Relaxed structures from a DFT study of In at the Σ9 (221)[1-10] symmetric tilt grain boundary in bcc Mo

They can include metastable forms and reference structures, such as a clean host or a free molecule. Learned potentials proposed many of the starting structures, and made any amorphous part.

A periodic cell (1 In and 143 Mo atoms), relaxed in r2SCAN with the first 21 atoms held:
144
Lattice="6.6838 6.6838 0 -6.6838 6.6838 0 0 0 25.7116" pbc="T T T"
Mo -2.228 5.874 0.525
Mo 2.228 5.874 0.525
Mo 0 12.558 0.525
Mo 0 4.36 0.55
Mo -2.228 11.044 0.55
Mo 2.228 11.044 0.55
Mo -2.228 2.847 0.97
Mo 2.228 2.847 0.97
Mo 0 9.531 0.97
Mo 0 1.44 1.784
Mo -2.228 8.124 1.784
Mo 2.228 8.124 1.784
Mo -2.228 5.255 23.908
Mo 2.228 5.255 23.908
Mo 0 11.939 23.908
Mo -4.456 6.87 24.622
Mo 0 6.87 24.622
Mo 4.456 6.87 24.622
Mo 0 1.664 24.924
Mo -2.228 8.348 24.924
Mo 2.228 8.348 24.924
Mo -4.455 6.616 2.276
Mo 0 6.617 2.274
Mo 4.455 6.616 2.274
Mo -2.227 5.053 2.835
Mo 2.228 5.054 2.836
Mo -0.001 11.737 2.835
Mo 0 3.606 3.246
Mo -2.228 10.29 3.245
Mo 2.228 10.29 3.246
Mo -4.456 8.811 3.8
Mo -0.001 8.811 3.8
Mo 4.457 8.811 3.8
Mo -0.001 0.658 4.361
Mo -2.228 7.342 4.362
Mo 2.226 7.343 4.361
Mo -4.456 5.841 4.867
Mo 0 5.841 4.87
Mo 4.456 5.842 4.87
Mo -2.229 4.351 5.387
Mo 2.228 4.352 5.384
Mo -0.001 11.035 5.387
Mo 0.001 2.868 5.912
Mo -2.229 9.552 5.912
Mo 2.228 9.552 5.91
Mo -4.457 8.07 6.434
Mo -0.001 8.071 6.432
Mo 4.455 8.071 6.431
Mo -2.229 6.581 6.966
Mo 2.228 6.581 6.965
Mo 0.001 13.265 6.965
Mo -4.455 5.097 7.498
Mo 0.004 5.097 7.489
Mo 4.453 5.098 7.49
Mo -2.225 3.607 8.002
Mo 2.228 3.608 8.003
Mo -0.003 10.291 8.001
Mo -0.001 2.131 8.528
Mo -2.229 8.816 8.529
Mo 2.228 8.817 8.523
Mo -4.456 7.327 9.06
Mo -0.001 7.323 9.06
Mo 4.457 7.323 9.061
Mo -2.219 5.839 9.575
Mo 2.228 5.845 9.584
Mo -0.01 12.523 9.575
Mo 0.008 4.369 10.135
Mo -2.237 11.052 10.135
Mo 2.228 11.056 10.111
Mo -2.227 2.88 10.632
Mo 2.227 2.886 10.637
Mo -0.003 9.565 10.632
Mo 2.228 8.128 11.046
Mo -0.001 1.458 11.053
Mo -2.226 8.141 11.053
Mo -4.455 6.545 11.678
Mo 0.001 6.531 11.72
Mo 4.455 6.531 11.721
Mo -2.184 5.06 12.056
Mo 2.228 5.052 12.074
Mo -0.044 11.745 12.055
Mo 0.035 0.773 13.379
Mo -2.142 2.235 13.392
Mo 2.228 2.308 13.406
Mo -2.263 7.455 13.38
Mo 2.228 7.484 13.392
Mo -0.088 8.918 13.391
In 2.227 10.565 13.461
Mo 0.028 3.802 13.862
Mo -2.257 10.486 13.864
Mo -2.176 5.215 14.691
Mo 2.228 5.215 14.652
Mo -0.053 11.899 14.689
Mo -0.006 6.735 15.14
Mo 4.461 6.736 15.14
Mo -4.457 6.713 15.155
Mo 0.015 1.61 15.701
Mo -2.244 8.294 15.701
Mo 2.227 8.301 15.714
Mo -2.227 3.052 16.135
Mo 2.227 3.054 16.131
Mo -0.002 9.736 16.134
Mo -4.457 4.545 16.678
Mo 0.015 4.541 16.678
Mo 4.44 4.541 16.678
Mo -2.218 6.008 17.24
Mo 2.227 6.023 17.218
Mo -0.013 12.693 17.239
Mo -4.457 7.516 17.741
Mo -0.009 7.515 17.743
Mo 4.463 7.514 17.742
Mo -0.003 2.323 18.255
Mo -2.228 9.007 18.255
Mo 2.226 9.005 18.265
Mo -2.223 3.808 18.787
Mo 2.227 3.805 18.794
Mo -0.006 10.492 18.787
Mo -4.457 5.291 19.296
Mo 0.007 5.294 19.306
Mo 4.447 5.294 19.306
Mo 0 0.102 19.841
Mo -2.23 6.786 19.841
Mo 2.227 6.789 19.84
Mo -4.456 8.269 20.361
Mo -0.002 8.271 20.365
Mo 4.458 8.271 20.364
Mo -0.002 3.082 20.88
Mo -2.227 9.766 20.88
Mo 2.227 9.768 20.877
Mo -2.231 4.561 21.391
Mo 2.228 4.557 21.397
Mo 0.001 11.245 21.392
Mo -4.457 6.061 21.945
Mo -0.001 6.062 21.942
Mo 4.455 6.062 21.942
Mo 2.228 7.539 22.449
Mo 0 0.855 22.451
Mo -2.23 7.54 22.45
Mo -2.23 2.338 23.017
Mo 2.227 2.339 23.018
Mo 0.001 9.021 23.018
Mo -0.003 3.824 23.499
Mo -2.228 10.508 23.498
Mo 2.228 10.508 23.497

A periodic cell (1 In and 143 Mo atoms), relaxed in r2SCAN with the first 21 atoms held:
144
Lattice="6.6838 6.6838 0 -6.6838 6.6838 0 0 0 25.7116" pbc="T T T"
Mo -2.228 5.874 0.525
Mo 2.228 5.874 0.525
Mo 0 12.558 0.525
Mo 0 4.36 0.55
Mo -2.228 11.044 0.55
Mo 2.228 11.044 0.55
Mo -2.228 2.847 0.97
Mo 2.228 2.847 0.97
Mo 0 9.531 0.97
Mo 0 1.44 1.784
Mo -2.228 8.124 1.784
Mo 2.228 8.124 1.784
Mo -2.228 5.255 23.908
Mo 2.228 5.255 23.908
Mo 0 11.939 23.908
Mo -4.456 6.87 24.622
Mo 0 6.87 24.622
Mo 4.456 6.87 24.622
Mo 0 1.664 24.924
Mo -2.228 8.348 24.924
Mo 2.228 8.348 24.924
Mo -4.456 6.564 2.26
Mo 0.001 6.562 2.267
Mo 4.455 6.562 2.268
Mo -2.229 4.978 2.832
Mo 2.228 4.974 2.827
Mo 0 11.662 2.832
Mo -0.004 3.531 3.254
Mo -2.226 10.214 3.254
Mo 2.226 10.215 3.257
Mo -4.457 8.705 3.809
Mo -0.002 8.707 3.809
Mo 4.457 8.707 3.808
Mo -0.001 0.537 4.363
Mo -2.228 7.22 4.363
Mo 2.227 7.222 4.366
Mo -4.456 5.701 4.877
Mo 0.008 5.703 4.875
Mo 4.447 5.703 4.874
Mo -2.225 4.197 5.382
Mo 2.227 4.195 5.372
Mo -0.004 10.882 5.382
Mo -0.004 2.703 5.928
Mo -2.226 9.387 5.927
Mo 2.228 9.381 5.92
Mo -4.457 7.892 6.428
Mo -0.004 7.888 6.439
Mo 4.459 7.888 6.44
Mo -2.217 6.365 6.941
Mo -0.012 13.048 6.941
Mo 2.228 6.372 6.967
Mo -4.455 4.882 7.494
Mo 0.017 4.88 7.493
Mo 4.438 4.88 7.493
Mo -2.23 3.368 8.054
Mo 2.228 3.373 8.05
Mo 0.002 10.051 8.052
Mo 0.015 1.911 8.489
Mo -2.243 8.594 8.488
Mo 2.227 8.595 8.493
Mo -4.457 7.032 9.015
Mo -0.007 7.02 9.047
Mo 4.461 7.019 9.048
Mo -2.18 5.528 9.525
Mo -0.049 12.211 9.524
Mo 2.227 5.527 9.587
Mo 0.03 4.043 10.258
Mo -2.257 10.727 10.257
In 2.229 10.766 10.506
Mo 2.226 2.525 10.746
Mo 0.035 0.991 10.827
Mo -2.128 2.466 10.762
Mo -2.268 7.677 10.828
Mo 2.224 7.732 10.837
Mo -0.103 9.154 10.759
Mo -2.183 4.945 12.111
Mo 2.232 4.943 12.098
Mo -0.039 11.63 12.11
Mo -0.001 6.374 12.259
Mo 4.46 6.375 12.264
Mo -4.453 6.425 12.383
Mo -0.002 1.266 13.201
Mo -2.214 7.948 13.202
Mo 2.236 7.904 13.227
Mo -2.233 2.669 13.579
Mo 2.234 2.675 13.579
Mo 0.018 9.351 13.577
Mo 0.006 4.142 13.985
Mo -2.225 10.824 13.986
Mo 2.232 10.825 14.025
Mo -2.213 5.609 14.591
Mo 2.232 5.607 14.593
Mo -0.008 12.292 14.59
Mo 0.003 7.049 15.116
Mo 4.462 7.048 15.116
Mo -4.451 7.056 15.114
Mo 0.002 1.851 15.682
Mo -2.221 8.535 15.682
Mo 2.232 8.537 15.694
Mo -2.22 3.318 16.16
Mo 2.232 3.323 16.157
Mo 0.001 10.002 16.159
Mo -4.452 4.798 16.667
Mo 0.006 4.795 16.68
Mo 4.457 4.795 16.681
Mo -2.226 6.26 17.212
Mo 2.231 6.262 17.213
Mo 0.004 12.944 17.211
Mo -4.453 7.734 17.746
Mo 0.002 7.733 17.75
Mo 4.46 7.733 17.75
Mo 0.003 2.527 18.269
Mo -2.226 9.21 18.268
Mo 2.23 9.21 18.269
Mo -2.226 4 18.786
Mo 2.231 3.999 18.789
Mo 0.004 10.683 18.786
Mo -4.454 5.47 19.307
Mo 0.002 5.471 19.306
Mo 4.458 5.471 19.306
Mo 0.002 0.257 19.841
Mo -2.226 6.941 19.842
Mo 2.23 6.941 19.842
Mo -4.454 8.408 20.369
Mo 0.001 8.408 20.369
Mo 4.458 8.408 20.369
Mo 0.001 3.203 20.881
Mo -2.225 9.888 20.881
Mo 2.23 9.887 20.882
Mo -2.226 4.667 21.391
Mo 2.229 4.667 21.391
Mo 0 11.351 21.391
Mo -4.456 6.145 21.942
Mo 0.001 6.145 21.943
Mo 4.457 6.145 21.943
Mo 0.002 0.926 22.455
Mo -2.228 7.609 22.456
Mo 2.229 7.609 22.456
Mo -2.227 2.393 23.019
Mo 2.229 2.394 23.018
Mo 0.001 9.077 23.019
Mo 0 3.862 23.496
Mo -2.228 10.545 23.497
Mo 2.228 10.546 23.496

A periodic cell (1 In and 143 Mo atoms), relaxed in r2SCAN with the first 21 atoms held:
144
Lattice="6.6838 6.6838 0 -6.6838 6.6838 0 0 0 25.7116" pbc="T T T"
Mo -2.228 5.874 0.525
Mo 2.228 5.874 0.525
Mo 0 12.558 0.525
Mo 0 4.36 0.55
Mo -2.228 11.044 0.55
Mo 2.228 11.044 0.55
Mo -2.228 2.847 0.97
Mo 2.228 2.847 0.97
Mo 0 9.531 0.97
Mo 0 1.44 1.784
Mo -2.228 8.124 1.784
Mo 2.228 8.124 1.784
Mo -2.228 5.255 23.908
Mo 2.228 5.255 23.908
Mo 0 11.939 23.908
Mo -4.456 6.87 24.622
Mo 0 6.87 24.622
Mo 4.456 6.87 24.622
Mo 0 1.664 24.924
Mo -2.228 8.348 24.924
Mo 2.228 8.348 24.924
Mo -4.454 6.612 2.268
Mo 0 6.615 2.27
Mo 4.454 6.613 2.268
Mo -2.227 5.05 2.835
Mo 2.228 5.051 2.835
Mo 0.001 11.733 2.836
Mo 0.001 3.605 3.244
Mo -2.226 10.287 3.241
Mo 2.227 10.286 3.241
Mo -4.457 8.809 3.798
Mo 0 8.806 3.797
Mo 4.457 8.808 3.798
Mo 0 0.655 4.348
Mo -2.23 7.337 4.357
Mo 2.228 7.337 4.357
Mo -4.457 5.837 4.87
Mo 0 5.835 4.866
Mo 4.457 5.837 4.869
Mo -2.231 4.344 5.379
Mo 2.23 4.344 5.38
Mo -0.001 11.026 5.381
Mo 0 2.862 5.913
Mo -2.232 9.544 5.908
Mo 2.232 9.543 5.908
Mo -4.463 8.063 6.427
Mo -0.001 8.058 6.427
Mo 4.461 8.063 6.427
Mo -2.23 6.57 6.967
Mo 2.23 6.57 6.967
Mo 0 13.256 6.961
Mo -4.455 5.086 7.493
Mo 0 5.083 7.482
Mo 4.457 5.087 7.493
Mo -2.235 3.602 8.011
Mo 2.234 3.602 8.011
Mo 0 10.273 7.981
Mo -0.001 2.135 8.529
Mo -2.245 8.798 8.507
Mo 2.244 8.798 8.507
Mo 0 7.278 9.045
Mo -4.459 7.322 9.059
Mo 4.459 7.323 9.06
Mo 0 12.544 9.53
Mo -2.23 5.832 9.58
Mo 2.229 5.832 9.58
Mo -2.205 11.043 10.129
Mo 2.202 11.042 10.13
Mo 0 4.357 10.164
Mo -0.001 9.438 10.522
Mo -2.241 2.896 10.63
Mo 2.239 2.895 10.63
Mo 0.001 1.486 11.05
Mo -2.231 8.126 11.046
Mo 2.234 8.127 11.046
Mo -4.404 6.611 11.71
Mo 4.403 6.613 11.71
Mo 0 6.486 11.759
Mo -2.263 5.039 12.092
Mo 2.262 5.039 12.092
In -0.001 11.581 12.122
Mo -0.001 0.796 13.358
Mo -2.22 2.321 13.423
Mo 2.219 2.321 13.423
Mo -2.207 7.471 13.385
Mo 2.206 7.469 13.385
Mo 0 8.961 13.406
Mo -0.001 3.828 13.832
Mo -2.268 10.485 13.898
Mo 2.267 10.484 13.9
Mo -2.22 5.227 14.67
Mo 2.219 5.228 14.67
Mo 0 11.928 14.744
Mo -4.439 6.749 15.132
Mo 4.439 6.75 15.132
Mo -0.001 6.756 15.154
Mo -0.001 1.625 15.679
Mo -2.231 8.315 15.705
Mo 2.23 8.315 15.705
Mo -2.219 3.067 16.124
Mo 2.219 3.067 16.124
Mo -0.001 9.757 16.143
Mo 0 4.549 16.68
Mo -4.45 4.556 16.683
Mo 4.45 4.557 16.683
Mo -2.228 6.028 17.239
Mo 2.225 6.028 17.238
Mo -0.002 12.728 17.254
Mo -4.457 7.53 17.742
Mo 0 7.53 17.748
Mo 4.456 7.53 17.742
Mo -0.002 2.338 18.26
Mo -2.231 9.023 18.262
Mo 2.229 9.024 18.263
Mo -2.228 3.823 18.79
Mo 2.226 3.822 18.79
Mo 0 10.507 18.793
Mo -4.457 5.31 19.311
Mo -0.001 5.307 19.31
Mo 4.455 5.309 19.311
Mo -0.001 0.116 19.848
Mo -2.23 6.8 19.845
Mo 2.229 6.799 19.845
Mo -4.454 8.283 20.368
Mo 0 8.282 20.367
Mo 4.455 8.283 20.367
Mo 0 3.093 20.878
Mo -2.229 9.777 20.88
Mo 2.227 9.777 20.881
Mo -2.228 4.568 21.397
Mo 2.227 4.568 21.398
Mo -0.001 11.253 21.4
Mo -4.456 6.068 21.944
Mo -0.001 6.068 21.942
Mo 4.454 6.068 21.944
Mo -0.001 0.864 22.453
Mo -2.229 7.546 22.453
Mo 2.227 7.546 22.453
Mo -2.228 2.343 23.016
Mo 2.227 2.343 23.017
Mo -0.001 9.026 23.018
Mo -0.001 3.827 23.501
Mo -2.229 10.511 23.499
Mo 2.228 10.511 23.5

A periodic cell (1 In and 143 Mo atoms), relaxed in r2SCAN with the first 21 atoms held:
144
Lattice="6.6838 6.6838 0 -6.6838 6.6838 0 0 0 25.7116" pbc="T T T"
Mo -2.228 5.874 0.525
Mo 2.228 5.874 0.525
Mo 0 12.558 0.525
Mo 0 4.36 0.55
Mo -2.228 11.044 0.55
Mo 2.228 11.044 0.55
Mo -2.228 2.847 0.97
Mo 2.228 2.847 0.97
Mo 0 9.531 0.97
Mo 0 1.44 1.784
Mo -2.228 8.124 1.784
Mo 2.228 8.124 1.784
Mo -2.228 5.255 23.908
Mo 2.228 5.255 23.908
Mo 0 11.939 23.908
Mo -4.456 6.87 24.622
Mo 0 6.87 24.622
Mo 4.456 6.87 24.622
Mo 0 1.664 24.924
Mo -2.228 8.348 24.924
Mo 2.228 8.348 24.924
Mo -4.456 6.608 2.276
Mo 0 6.612 2.277
Mo 4.457 6.611 2.278
Mo -2.23 5.044 2.834
Mo 2.228 5.047 2.834
Mo 0.002 11.728 2.835
Mo 0 3.599 3.25
Mo -2.226 10.283 3.249
Mo 2.228 10.28 3.249
Mo -4.455 8.802 3.796
Mo 0 8.8 3.803
Mo 4.457 8.8 3.803
Mo 0.001 0.647 4.366
Mo -2.228 7.331 4.365
Mo 2.228 7.329 4.364
Mo -4.455 5.828 4.877
Mo -0.002 5.825 4.869
Mo 4.458 5.826 4.869
Mo -2.229 4.335 5.386
Mo 2.228 4.335 5.385
Mo 0.001 11.019 5.387
Mo 0.003 2.849 5.915
Mo -2.231 9.533 5.916
Mo 2.229 9.536 5.919
Mo -4.456 8.049 6.436
Mo 0.004 8.053 6.436
Mo 4.452 8.054 6.436
Mo -2.223 6.557 6.971
Mo 2.228 6.555 6.965
Mo -0.004 13.24 6.971
Mo -4.455 5.069 7.495
Mo -0.004 5.08 7.494
Mo 4.463 5.08 7.494
Mo -2.22 3.582 8.01
Mo 2.228 3.589 8.01
Mo -0.006 10.265 8.01
Mo -0.007 2.112 8.518
Mo -2.22 8.795 8.518
Mo 2.229 8.787 8.534
Mo -4.455 7.32 9.03
Mo 0.009 7.293 9.073
Mo 4.449 7.293 9.073
Mo -2.245 5.819 9.591
Mo 2.229 5.807 9.583
Mo 0.018 12.504 9.59
Mo 0.013 4.331 10.139
Mo -2.24 11.014 10.138
Mo 2.229 10.987 10.123
Mo -2.23 2.848 10.636
Mo 2.228 2.839 10.634
Mo 0.003 9.533 10.634
Mo -0.032 1.448 11.021
Mo -2.194 8.132 11.021
Mo 2.23 8.118 11.059
Mo 0.02 6.471 11.752
Mo 4.441 6.468 11.753
In -4.454 6.52 11.93
Mo -2.115 4.989 12.089
Mo 2.229 5.022 12.066
Mo -0.109 11.673 12.09
Mo -0.031 0.805 13.385
Mo -2.226 2.309 13.414
Mo 2.227 2.36 13.438
Mo -2.196 7.487 13.386
Mo 2.229 7.471 13.385
Mo -0.002 8.992 13.414
Mo -0.001 3.843 13.828
Mo -2.232 10.526 13.825
Mo 2.226 10.488 13.854
Mo -2.255 5.23 14.672
Mo 2.227 5.241 14.653
Mo 0.024 11.914 14.671
Mo -0.002 6.742 15.137
Mo 4.457 6.743 15.138
Mo -4.457 6.778 15.152
Mo -0.009 1.63 15.703
Mo -2.221 8.314 15.704
Mo 2.227 8.322 15.692
Mo -2.225 3.074 16.118
Mo 2.228 3.085 16.106
Mo -0.006 9.758 16.118
Mo -4.457 4.56 16.684
Mo -0.004 4.561 16.669
Mo 4.457 4.561 16.669
Mo -2.227 6.031 17.234
Mo 2.227 6.032 17.231
Mo -0.004 12.715 17.234
Mo -4.457 7.532 17.737
Mo 0.002 7.532 17.74
Mo 4.451 7.533 17.74
Mo 0.001 2.342 18.253
Mo -2.232 9.026 18.253
Mo 2.226 9.025 18.251
Mo -2.229 3.826 18.787
Mo 2.227 3.826 18.781
Mo -0.001 10.509 18.786
Mo -4.457 5.308 19.306
Mo -0.001 5.309 19.305
Mo 4.454 5.309 19.305
Mo -0.002 0.118 19.839
Mo -2.229 6.803 19.839
Mo 2.227 6.801 19.84
Mo -4.457 8.284 20.364
Mo 0 8.284 20.359
Mo 4.455 8.285 20.359
Mo -0.001 3.094 20.878
Mo -2.23 9.778 20.878
Mo 2.228 9.777 20.878
Mo -2.229 4.569 21.395
Mo 2.227 4.571 21.392
Mo -0.001 11.253 21.394
Mo -4.457 6.07 21.941
Mo -0.001 6.069 21.941
Mo 4.455 6.069 21.941
Mo -0.002 0.863 22.452
Mo -2.228 7.546 22.451
Mo 2.227 7.546 22.45
Mo -2.229 2.343 23.017
Mo 2.227 2.344 23.017
Mo 0 9.026 23.017
Mo 0 3.829 23.498
Mo -2.229 10.512 23.498
Mo 2.226 10.512 23.499

A periodic cell (1 In and 144 Mo atoms), relaxed in r2SCAN with the first 21 atoms held:
145
Lattice="6.6838 6.6838 0 -6.6838 6.6838 0 0 0 25.7116" pbc="T T T"
Mo -2.228 5.874 0.525
Mo 2.228 5.874 0.525
Mo 0 12.558 0.525
Mo 0 4.36 0.55
Mo -2.228 11.044 0.55
Mo 2.228 11.044 0.55
Mo -2.228 2.847 0.97
Mo 2.228 2.847 0.97
Mo 0 9.531 0.97
Mo 0 1.44 1.784
Mo -2.228 8.124 1.784
Mo 2.228 8.124 1.784
Mo -2.228 5.255 23.908
Mo 2.228 5.255 23.908
Mo 0 11.939 23.908
Mo -4.456 6.87 24.622
Mo 0 6.87 24.622
Mo 4.456 6.87 24.622
Mo 0 1.664 24.924
Mo -2.228 8.348 24.924
Mo 2.228 8.348 24.924
Mo -4.456 6.609 2.251
Mo 0.001 6.609 2.256
Mo 4.456 6.609 2.257
Mo -2.229 5.04 2.819
Mo 2.227 5.042 2.82
Mo 0.001 11.724 2.82
Mo 0.002 3.597 3.23
Mo -2.23 10.28 3.229
Mo 2.227 10.279 3.224
Mo -4.456 8.8 3.77
Mo -0.003 8.797 3.779
Mo 4.459 8.797 3.778
Mo -0.001 0.641 4.339
Mo -2.227 7.325 4.338
Mo 2.227 7.323 4.337
Mo -4.456 5.826 4.836
Mo -0.001 5.817 4.837
Mo 4.456 5.819 4.837
Mo -2.225 4.326 5.345
Mo -0.004 11.011 5.346
Mo 2.228 4.33 5.357
Mo 0.01 2.844 5.883
Mo -2.239 9.528 5.882
Mo 2.228 9.527 5.869
Mo -4.456 8.046 6.392
Mo -0.003 8.04 6.396
Mo 4.458 8.04 6.397
Mo 2.228 6.538 6.92
Mo -2.217 6.553 6.924
Mo -0.012 13.237 6.923
Mo -4.455 5.078 7.408
Mo -0.006 5.063 7.455
Mo 4.463 5.062 7.455
Mo -2.209 3.571 7.949
Mo -0.02 10.255 7.948
Mo 2.228 3.586 7.98
Mo 2.228 8.766 8.44
Mo 0.013 2.095 8.473
Mo -2.241 8.779 8.474
Mo -4.456 7.315 8.978
Mo 0.002 7.275 9.019
Mo 4.453 7.275 9.018
Mo -2.222 5.824 9.547
Mo 2.228 5.761 9.539
Mo -0.006 12.507 9.546
Mo 2.227 11.048 9.875
Mo 0.011 4.321 10.105
Mo -2.239 11.006 10.105
Mo -2.171 2.806 10.527
Mo -0.057 9.491 10.526
Mo 2.227 2.824 10.605
Mo 2.228 7.975 10.933
Mo -0.041 1.442 11.008
Mo -2.187 8.127 11.008
Mo 0.03 6.462 11.745
Mo 4.428 6.457 11.745
In -4.455 6.541 11.856
Mo -2.129 4.966 12.091
Mo 2.228 5.015 12.064
Mo -0.096 11.65 12.093
Mo 2.23 10.198 12.159
Mo 0.004 0.8 13.397
Mo 2.229 2.368 13.445
Mo -2.229 7.482 13.398
Mo 2.23 7.59 13.387
Mo -2.158 2.301 13.47
Mo -0.067 8.982 13.47
Mo -0.004 3.85 13.883
Mo -2.227 10.533 13.886
Mo 2.228 10.602 14.444
Mo -2.189 5.288 14.749
Mo 2.228 5.29 14.651
Mo -0.04 11.97 14.749
Mo -4.457 6.81 15.21
Mo 0.008 6.781 15.169
Mo 4.449 6.784 15.169
Mo 0.008 1.645 15.733
Mo -2.236 8.329 15.732
Mo 2.227 8.301 15.779
Mo 2.228 3.112 16.132
Mo -2.18 3.083 16.204
Mo -0.048 9.767 16.204
Mo 0.019 4.575 16.714
Mo 4.436 4.576 16.715
Mo -4.455 4.596 16.852
Mo 2.228 6.04 17.265
Mo -2.212 6.057 17.289
Mo -0.017 12.741 17.289
Mo -0.002 7.547 17.785
Mo 4.456 7.547 17.785
Mo -4.456 7.562 17.787
Mo 0.016 2.356 18.293
Mo -2.246 9.04 18.293
Mo 2.227 9.033 18.321
Mo -2.212 3.838 18.842
Mo 2.227 3.845 18.82
Mo -0.016 10.521 18.841
Mo 0.002 5.321 19.34
Mo 4.452 5.32 19.341
Mo -4.457 5.333 19.367
Mo -0.004 0.134 19.879
Mo -2.225 6.819 19.88
Mo 2.227 6.811 19.875
Mo -4.456 8.298 20.402
Mo -0.004 8.294 20.393
Mo 4.46 8.295 20.393
Mo 0.006 3.104 20.909
Mo -2.235 9.789 20.908
Mo 2.228 9.786 20.914
Mo -2.226 4.577 21.423
Mo 2.227 4.58 21.415
Mo -0.003 11.26 21.423
Mo -4.457 6.079 21.968
Mo 0.001 6.077 21.965
Mo 4.454 6.077 21.965
Mo -0.003 0.87 22.47
Mo -2.226 7.553 22.47
Mo 2.228 7.552 22.468
Mo -2.228 2.35 23.036
Mo 2.228 2.352 23.042
Mo 0 9.033 23.038
Mo 0.001 3.832 23.515
Mo -2.23 10.515 23.514
Mo 2.227 10.513 23.517

A periodic cell (144 Mo atoms), relaxed in r2SCAN with the first 21 atoms held:
144
Lattice="6.6838 6.6838 0 -6.6838 6.6838 0 0 0 25.7116" pbc="T T T"
Mo -2.228 5.874 0.525
Mo 2.228 5.874 0.525
Mo 0 12.558 0.525
Mo 0 4.36 0.55
Mo -2.228 11.044 0.55
Mo 2.228 11.044 0.55
Mo -2.228 2.847 0.97
Mo 2.228 2.847 0.97
Mo 0 9.531 0.97
Mo 0 1.44 1.784
Mo -2.228 8.124 1.784
Mo 2.228 8.124 1.784
Mo -2.228 5.255 23.908
Mo 2.228 5.255 23.908
Mo 0 11.939 23.908
Mo -4.456 6.87 24.622
Mo 0 6.87 24.622
Mo 4.456 6.87 24.622
Mo 0 1.664 24.924
Mo -2.228 8.348 24.924
Mo 2.228 8.348 24.924
Mo -4.457 6.613 2.259
Mo 0 6.612 2.264
Mo 4.456 6.612 2.264
Mo -2.23 5.044 2.826
Mo 2.228 5.046 2.828
Mo 0.001 11.729 2.827
Mo 0.003 3.599 3.237
Mo -2.231 10.283 3.236
Mo 2.228 10.281 3.23
Mo -4.456 8.804 3.782
Mo -0.003 8.8 3.791
Mo 4.46 8.8 3.79
Mo 0.002 0.648 4.349
Mo -2.23 7.332 4.349
Mo 2.227 7.327 4.347
Mo -4.456 5.831 4.849
Mo -0.001 5.822 4.85
Mo 4.457 5.824 4.849
Mo -2.224 4.331 5.355
Mo 2.227 4.334 5.371
Mo -0.005 11.017 5.355
Mo 0.012 2.851 5.9
Mo -2.241 9.535 5.899
Mo 2.228 9.534 5.884
Mo -0.003 8.048 6.412
Mo 4.457 8.049 6.413
Mo -4.457 8.052 6.422
Mo 2.227 6.548 6.938
Mo -2.219 6.563 6.935
Mo -0.01 13.247 6.935
Mo -4.455 5.091 7.421
Mo -0.003 5.072 7.471
Mo 4.461 5.071 7.471
Mo -2.204 3.577 7.968
Mo 2.228 3.599 8.013
Mo -0.025 10.26 7.968
Mo 0.024 2.101 8.504
Mo -2.252 8.785 8.505
Mo 2.227 8.784 8.463
Mo -4.456 7.32 9.039
Mo -0.006 7.284 9.036
Mo 4.46 7.284 9.037
Mo -2.232 5.832 9.55
Mo 0.004 12.515 9.549
Mo 2.228 5.778 9.556
Mo 2.227 11.086 9.886
Mo -0.009 4.344 10.156
Mo -2.22 11.028 10.157
Mo -2.15 2.828 10.568
Mo -0.079 9.513 10.569
Mo 2.227 2.846 10.65
Mo 2.228 7.991 10.938
Mo 0.005 1.441 11.034
Mo -2.232 8.124 11.034
Mo -0.028 6.488 11.752
Mo 4.487 6.486 11.752
Mo -2.294 5.086 12.042
Mo 0.068 11.77 12.043
Mo 2.228 5.066 12.067
Mo 2.231 10.195 12.142
Mo 0.133 0.755 13.359
Mo -2.138 2.276 13.411
Mo 2.23 2.38 13.42
Mo -2.356 7.436 13.36
Mo 2.229 7.569 13.384
Mo -0.088 8.962 13.412
Mo 0.002 3.845 13.821
Mo -2.23 10.53 13.823
Mo 2.227 10.58 14.43
Mo -2.176 5.249 14.709
Mo 2.229 5.282 14.65
Mo -0.052 11.933 14.71
Mo -0.012 6.776 15.129
Mo 4.47 6.78 15.129
Mo -4.456 6.776 15.176
Mo 0.007 1.635 15.691
Mo -2.235 8.319 15.689
Mo 2.228 8.286 15.77
Mo 2.228 3.094 16.108
Mo -2.176 3.068 16.181
Mo -0.052 9.751 16.181
Mo 0.018 4.561 16.689
Mo 4.437 4.562 16.69
Mo -4.454 4.578 16.832
Mo 2.228 6.029 17.242
Mo -2.215 6.046 17.263
Mo -0.014 12.73 17.263
Mo -0.006 7.535 17.761
Mo 4.461 7.535 17.762
Mo -4.456 7.554 17.766
Mo 0.016 2.345 18.272
Mo -2.245 9.029 18.272
Mo 2.228 9.024 18.306
Mo -2.211 3.827 18.822
Mo 2.227 3.836 18.8
Mo -0.017 10.512 18.82
Mo 0.001 5.312 19.323
Mo 4.452 5.311 19.324
Mo -4.456 5.325 19.351
Mo -0.002 0.125 19.862
Mo -2.226 6.809 19.862
Mo 2.228 6.804 19.86
Mo -4.455 8.291 20.384
Mo -0.005 8.286 20.379
Mo 4.462 8.286 20.38
Mo 0.007 3.098 20.895
Mo -2.234 9.782 20.894
Mo 2.227 9.78 20.9
Mo -2.226 4.572 21.412
Mo 2.228 4.574 21.405
Mo -0.003 11.255 21.413
Mo -4.457 6.073 21.957
Mo 0.001 6.072 21.954
Mo 4.454 6.071 21.954
Mo -0.001 0.865 22.462
Mo -2.227 7.55 22.461
Mo 2.228 7.548 22.46
Mo -2.228 2.345 23.027
Mo 2.229 2.348 23.032
Mo -0.001 9.028 23.029
Mo 0 3.829 23.507
Mo -2.23 10.513 23.507
Mo 2.228 10.51 23.509
